Relaxed point defects in YLaMgTeSe3 (Pnma)

Each is one defect in a periodic cell, named by the atoms that it adds and removes. Nearby atoms may have rearranged, and its site needn't be the most stable one. Unless it was free, the lattice is the bulk crystal's, which may come from another functional.

Li in place of one Mg atom (La8LiMg7Se24Te8Y8, charge +1), relaxed in r2SCAN:
56
Lattice="0 8.5051 -6.9855 0 8.5051 6.9855 14.9965 0 0" pbc="T T T"
Se 2.403 8.396 -5.403
Te 13.799 6.403 -5.201
Se 6.368 10.622 -5.128
Se 9.901 8.44 -4.996
Mg 1.375 6.372 -4.093
La 3.725 10.562 -3.789
Y 7.386 8.453 -3.536
La 11.344 6.428 -3.163
Mg 13.61 10.69 -2.855
Se 4.872 8.337 -2.181
Se 5.091 4.088 -1.933
Se 8.627 6.438 -1.93
Te 1.229 10.684 -1.809
Te 8.722 2.121 -1.684
Se 1.074 6.381 -1.565
Se 12.502 8.735 -1.551
Se 5.718 12.117 -1.646
Se 12.539 12.676 -1.58
Se 1.202 14.913 -1.58
Se 12.558 4.164 -1.532
Te 7.98 10.793 -1.453
Mg 6.112 2.087 -0.667
La 3.785 6.268 -0.347
Li 5.475 9.852 -0.288
La 3.803 15.013 -0.158
Y 14.993 4.26 0.048
Y 0.009 8.551 -0.015
Y 0.018 12.803 -0.015
La 11.189 2.129 0.304
La 11.171 10.739 0.309
Mg 8.92 6.452 0.592
Mg 8.981 14.935 0.596
Se 2.502 8.406 1.488
Se 13.865 2.124 1.595
Se 2.449 4.372 1.644
Se 13.823 10.686 1.567
Se 2.448 12.92 1.567
Te 6.388 14.811 1.605
Te 6.298 6.4 1.67
Te 13.861 6.44 1.821
Se 10.045 4.456 1.867
Se 9.936 8.44 1.874
Se 9.986 12.95 1.939
Se 6.365 10.607 1.987
Mg 1.466 6.446 2.851
La 3.697 10.629 3.204
Y 7.639 4.293 3.26
Y 7.511 8.526 3.501
Y 7.515 12.714 3.483
La 11.363 6.478 3.774
Mg 13.609 10.72 4.123
Se 8.675 6.345 5.022
Se 5.061 8.584 5.066
Te 1.201 10.671 5.195
Se 12.566 8.699 5.394
Y 14.968 8.533 6.952

Li in place of one Mg atom (La8LiMg7Se24Te8Y8, atomic moments summing to 0.6 μB), loosely relaxed in r2SCAN:
56
Lattice="0 8.5051 -6.9855 0 8.5051 6.9855 14.9965 0 0" pbc="T T T"
Se 2.464 8.368 -5.465
Te 13.814 6.394 -5.182
Se 6.382 10.63 -5.059
Se 9.92 8.419 -4.969
Mg 1.429 6.399 -4.145
La 3.669 10.629 -3.819
Y 7.407 8.449 -3.473
La 11.346 6.386 -3.167
Mg 13.598 10.629 -2.87
Se 5.066 4.106 -1.953
Se 4.998 8.611 -1.999
Se 4.995 12.65 -2.001
Se 8.648 6.369 -1.894
Te 1.18 10.631 -1.796
Te 8.699 2.129 -1.665
Se 12.555 4.112 -1.553
Se 1.14 6.388 -1.6
Te 8.57 10.631 -1.58
Se 12.534 12.595 -1.55
Se 1.138 14.871 -1.6
Se 12.53 8.666 -1.547
Mg 6.09 2.127 -0.628
Li 5.763 10.628 -0.632
La 3.85 6.395 -0.348
La 3.846 14.861 -0.345
Y 0.027 4.256 -0.018
Y 0.008 8.494 0.005
Y 0.007 12.767 0.007
La 11.179 2.127 0.326
La 11.204 10.632 0.374
Mg 8.912 6.322 0.659
Mg 8.915 14.935 0.659
Se 2.457 4.39 1.524
Se 2.455 8.364 1.549
Se 13.882 2.128 1.569
Se 13.887 10.632 1.593
Se 2.449 12.896 1.555
Te 6.313 6.41 1.672
Te 6.315 14.849 1.669
Te 13.812 6.367 1.804
Se 9.964 8.334 1.919
Se 6.468 10.629 1.869
Se 9.97 12.926 1.925
Se 9.925 4.335 2.02
Mg 1.427 6.362 2.841
La 3.736 10.629 3.127
Y 7.407 4.308 3.513
Y 7.521 8.523 3.487
Y 7.52 12.739 3.486
La 11.345 6.375 3.817
Mg 13.596 10.629 4.133
Se 5.071 8.65 5.037
Se 8.649 6.391 5.092
Te 1.206 10.63 5.144
Se 12.551 8.643 5.437
Y 0.028 8.502 6.968

Li in place of one Mg atom (La16LiMg15Se48Te16Y16, charge -1), relaxed in r2SCAN:
112
Lattice="0 -8.5051 -13.971 0 8.5051 -13.971 14.9965 -8.5051 0" pbc="T T T"
Y 0.002 0 -27.934
La 11.163 -6.378 -27.616
Mg 1.414 -2.111 -25.075
Y 7.488 -4.243 -24.444
Mg 13.573 -6.378 -23.802
Se 5.046 -4.391 -22.879
Se 5.007 0.096 -22.934
Se 8.635 -2.137 -22.849
Te 1.165 2.126 -22.747
Te 8.672 -6.378 -22.644
Se 12.537 -8.373 -22.509
Se 12.537 -4.384 -22.51
Se 1.127 -2.128 -22.53
Mg 6.078 -6.38 -21.58
La 3.846 -2.082 -21.287
Y 14.993 -12.762 -20.941
Y 14.987 -8.507 -20.947
Y 14.986 -4.25 -20.948
La 11.152 -6.377 -20.644
Mg 8.902 -2.12 -20.305
Se 13.843 -6.378 -19.364
Se 2.447 -4.115 -19.397
Se 2.429 -0.134 -19.385
Te 6.306 -2.131 -19.253
Te 13.806 -10.634 -19.139
Se 9.94 -8.637 -19.013
Se 6.357 -6.379 -19.034
Se 9.939 -4.119 -19.013
Mg 1.414 -2.131 -18.094
La 3.654 -6.379 -17.778
La 3.719 2.126 -17.793
Y 7.486 0.029 -17.469
Y 7.493 -8.512 -17.45
Y 7.493 -4.246 -17.449
La 11.322 -10.63 -17.137
La 11.322 -2.128 -17.137
Mg 13.586 -6.379 -16.816
Se 8.632 -10.635 -15.872
Se 5.045 -8.366 -15.895
Se 5.044 -4.392 -15.895
Se 8.632 -2.122 -15.872
Se 5.046 0.126 -15.883
Se 5.045 4.126 -15.883
Te 1.17 -6.38 -15.781
Te 1.194 2.126 -15.781
Te 8.674 -6.379 -15.648
Te 8.684 2.127 -15.629
Se 12.547 -12.894 -15.521
Se 12.545 -8.366 -15.517
Se 12.546 -4.393 -15.518
Se 1.142 -2.127 -15.548
Se 12.546 0.136 -15.521
Se 1.141 6.378 -15.548
Mg 6.077 -6.379 -14.587
Mg 6.077 2.126 -14.598
La 3.837 -2.136 -14.257
Y 0.003 -4.253 -13.963
Y 0.001 0.004 -13.972
Y 0.001 4.248 -13.972
La 11.146 -6.379 -13.632
Mg 8.903 -10.624 -13.327
Mg 8.904 -2.133 -13.327
Se 13.858 -14.884 -12.376
Se 2.434 -8.63 -12.413
Se 13.857 -6.379 -12.382
Se 2.434 -4.128 -12.412
Se 2.438 -0.139 -12.396
Se 2.438 4.391 -12.397
Te 6.318 -10.622 -12.274
Te 6.319 -2.136 -12.274
Te 13.81 -10.629 -12.165
Te 13.811 -2.128 -12.164
Se 6.366 -6.379 -12.051
Se 6.353 2.126 -12.05
Se 9.942 -12.621 -12.029
Se 9.927 -8.638 -12.024
Se 9.928 -4.119 -12.024
Se 9.941 -0.136 -12.029
Mg 1.413 -2.142 -11.104
La 3.661 2.126 -10.777
La 3.698 -6.38 -10.73
Y 7.488 -0.009 -10.472
Y 7.459 -8.484 -10.409
Y 7.461 -4.274 -10.41
La 11.318 -10.615 -10.168
La 11.318 -2.139 -10.168
Mg 13.581 -6.379 -9.837
Se 5.008 -4.35 -8.964
Se 8.636 -2.115 -8.878
Se 5.046 0.137 -8.908
Te 1.18 2.126 -8.781
Te 8.64 -6.379 -8.634
Se 1.128 -2.125 -8.559
Se 12.556 -8.374 -8.544
Se 12.556 -4.383 -8.544
Li 6.007 -6.373 -7.617
La 3.847 -2.173 -7.317
Y 14.994 -8.501 -6.97
La 11.115 -6.378 -6.709
Mg 8.902 -2.132 -6.335
Se 13.826 -6.378 -5.405
Se 2.429 -4.119 -5.415
Se 2.448 -0.138 -5.428
Te 6.306 -2.122 -5.282
Te 13.806 -10.628 -5.168
Se 9.955 -8.646 -5.038
Se 6.385 -6.379 -5.049
Se 9.955 -4.111 -5.038
Mg 1.414 -2.121 -4.124
Y 7.486 -4.282 -3.499
Mg 13.568 -6.379 -2.861
La 3.836 -2.117 -0.287
